Relaxed crystal structures

Cs2LiCoBr6 (P-3m1), relaxed in r2SCAN+rVV10:
{"group": "P-3m1", "cell": {"a": 7.379, "c": 6.26}, "sites": [["Cs", "2d", "1/3", "2/3", 0.244], ["Li", "1a", 0, 0, 0], ["Co", "1b", 0, 0, 0.5], ["Br", "6i", 0.1558, 0.8442, 0.7231]]}

LiCoO2 (R-3m), relaxed in r2SCAN+rVV10:
{"group": "R-3m", "cell": {"a": 2.802, "c": 13.873}, "sites": [["Li", "3a", 0, 0, 0], ["Co", "3b", 0, 0, 0.5], ["O", "6c", 0, 0, 0.24]]}

LiCoO2 (Fd-3m), relaxed in r2SCAN+rVV10:
{"group": "Fd-3m", "origin": 2, "cell": {"a": 7.944}, "sites": [["Li", "16c", 0, 0, 0], ["Co", "16d", 0.5, 0.5, 0.5], ["O", "32e", 0.2597, 0.2597, 0.2597]]}

LiTiCoSi (F-43m), relaxed in r2SCAN+rVV10:
{"group": "F-43m", "cell": {"a": 5.689}, "sites": [["Ti", "4a", 0, 0, 0], ["Si", "4b", 0.5, 0.5, 0.5], ["Co", "4c", 0.25, 0.25, 0.25], ["Li", "4d", 0.75, 0.75, 0.75]]}

Li2CoRhO4 (R-3m), relaxed in r2SCAN+rVV10:
{"group": "R-3m", "cell": {"a": 2.905, "c": 28.13}, "sites": [["Co", "3a", 0, 0, 0], ["Rh", "3b", 0, 0, 0.5], ["Li", "6c", 0, 0, 0.253], ["O", "6c", 0, 0, 0.1254], ["O", "6c", 0, 0, 0.3682]]}

Li2CoRhO4 (R-3m), relaxed in PBEsol:
{"group": "R-3m", "cell": {"a": 2.92, "c": 27.964}, "sites": [["Co", "3a", 0, 0, 0], ["Rh", "3b", 0, 0, 0.5], ["Li", "6c", 0, 0, 0.2532], ["O", "6c", 0, 0, 0.126], ["O", "6c", 0, 0, 0.3675]]}

Li3Mg2Co3O8 (R-3m), relaxed in r2SCAN+rVV10:
{"group": "R-3m", "cell": {"a": 5.69, "c": 14.067}, "sites": [["Mg", "3a", 0, 0, 0], ["Mg", "3b", 0, 0, 0.5], ["Li", "9e", 0.5, 0, 0], ["Co", "9d", 0.5, 0, 0.5], ["O", "6c", 0, 0, 0.2382], ["O", "18h", 0.5069, 0.4931, 0.243]]}

LiMg2CoO4 (Cmmm), relaxed in r2SCAN+rVV10:
{"group": "Cmmm", "cell": {"a": 5.819, "b": 8.158, "c": 2.886}, "sites": [["Co", "2a", 0, 0, 0], ["Li", "2b", 0.5, 0, 0], ["Mg", "4f", 0.25, 0.25, 0.5], ["O", "4h", 0.225, 0, 0.5], ["O", "4i", 0, 0.24, 0]]}

LiCoP2Se6 (R3), relaxed in r2SCAN+rVV10:
{"group": "R3", "cell": {"a": 6.145, "c": 19.73}, "sites": [["Co", "3a", 0, 0, 0.1667], ["Li", "3a", 0, 0, 0.8339], ["P", "3a", 0, 0, 0.4444], ["P", "3a", 0, 0, 0.5542], ["Se", "9b", 0.3003, 0.0008, 0.0859], ["Se", "9b", 0.2991, 0.3008, 0.2474]]}

Li3Zn2Co3O8 (R-3m), relaxed in r2SCAN+rVV10:
{"group": "R-3m", "cell": {"a": 5.733, "c": 14.269}, "sites": [["Zn", "3a", 0, 0, 0], ["Zn", "3b", 0, 0, 0.5], ["Li", "9e", 0.5, 0, 0], ["Co", "9d", 0.5, 0, 0.5], ["O", "6c", 0, 0, 0.2377], ["O", "18h", 0.5086, 0.4914, 0.2413]]}

KLiCo2O4 (R-3m), relaxed in r2SCAN+rVV10:
{"group": "R-3m", "cell": {"a": 2.878, "c": 31.2}, "sites": [["Li", "3a", 0, 0, 0], ["K", "3b", 0, 0, 0.5], ["Co", "6c", 0, 0, 0.2603], ["O", "6c", 0, 0, 0.1041], ["O", "6c", 0, 0, 0.3746]]}

LiCoTi2O6 (R3), relaxed in r2SCAN+rVV10:
{"group": "R3", "cell": {"a": 4.943, "c": 13.278}, "sites": [["Co", "3a", 0, 0, 0.348], ["Li", "3a", 0, 0, 0.6456], ["Ti", "3a", 0, 0, 0.1426], ["Ti", "3a", 0, 0, 0.8599], ["O", "9b", 0.3075, 0.0278, 0.2568], ["O", "9b", 0.6872, 0.013, 0.7582]]}

MgTiO3 (R-3), no spin, relaxed in r2SCAN+rVV10:
{"group": "R-3", "cell": {"a": 5.044, "c": 13.832}, "sites": [["Mg", "6c", 0, 0, 0.1453], ["Ti", "6c", 0, 0, 0.356], ["O", "18f", 0.018, 0.3715, 0.9199]]}

LiMg3CoO5 (R3m), relaxed in r2SCAN+rVV10:
{"group": "R3m", "cell": {"a": 2.926, "c": 36.09}, "sites": [["Co", "3a", 0, 0, 0], ["Li", "3a", 0, 0, 0.4074], ["Mg", "3a", 0, 0, 0.7967], ["Mg", "3a", 0, 0, 0.1979], ["Mg", "3a", 0, 0, 0.5992], ["O", "3a", 0, 0, 0.6914], ["O", "3a", 0, 0, 0.1006], ["O", "3a", 0, 0, 0.5019], ["O", "3a", 0, 0, 0.9031], ["O", "3a", 0, 0, 0.3033]]}

Li2CoRhO4 (R-3m), no spin, relaxed in r2SCAN+rVV10:
{"group": "R-3m", "cell": {"a": 2.89, "c": 28.67}, "sites": [["Co", "3a", 0, 0, 0], ["Rh", "3b", 0, 0, 0.5], ["Li", "6c", 0, 0, 0.4121], ["O", "6c", 0, 0, 0.1255], ["O", "6c", 0, 0, 0.2989]]}

Li2CoRhO4 (P2/m), relaxed in PBEsol:
{"group": "P2/m", "cell": {"a": 5.106, "b": 2.919, "c": 4.927, "beta": 110.06}, "sites": [["Co", "1a", 0, 0, 0], ["Rh", "1e", 0.5, 0.5, 0], ["Li", "1f", 0, 0.5, 0.5], ["Li", "1g", 0.5, 0, 0.5], ["O", "2n", 0.2256, 0.5, 0.2176], ["O", "2m", 0.7597, 0, 0.2255]]}

KLiCo2O4 (R-3m), relaxed in PBEsol:
{"group": "R-3m", "cell": {"a": 2.894, "c": 30.854}, "sites": [["Li", "3a", 0, 0, 0], ["K", "3b", 0, 0, 0.5], ["Co", "6c", 0, 0, 0.26], ["O", "6c", 0, 0, 0.1039], ["O", "6c", 0, 0, 0.3753]]}

Li2CoScO4 (R-3m), relaxed in r2SCAN+rVV10:
{"group": "R-3m", "cell": {"a": 2.954, "c": 28.259}, "sites": [["Co", "3a", 0, 0, 0], ["Sc", "3b", 0, 0, 0.5], ["Li", "6c", 0, 0, 0.2539], ["O", "6c", 0, 0, 0.1253], ["O", "6c", 0, 0, 0.3674]]}
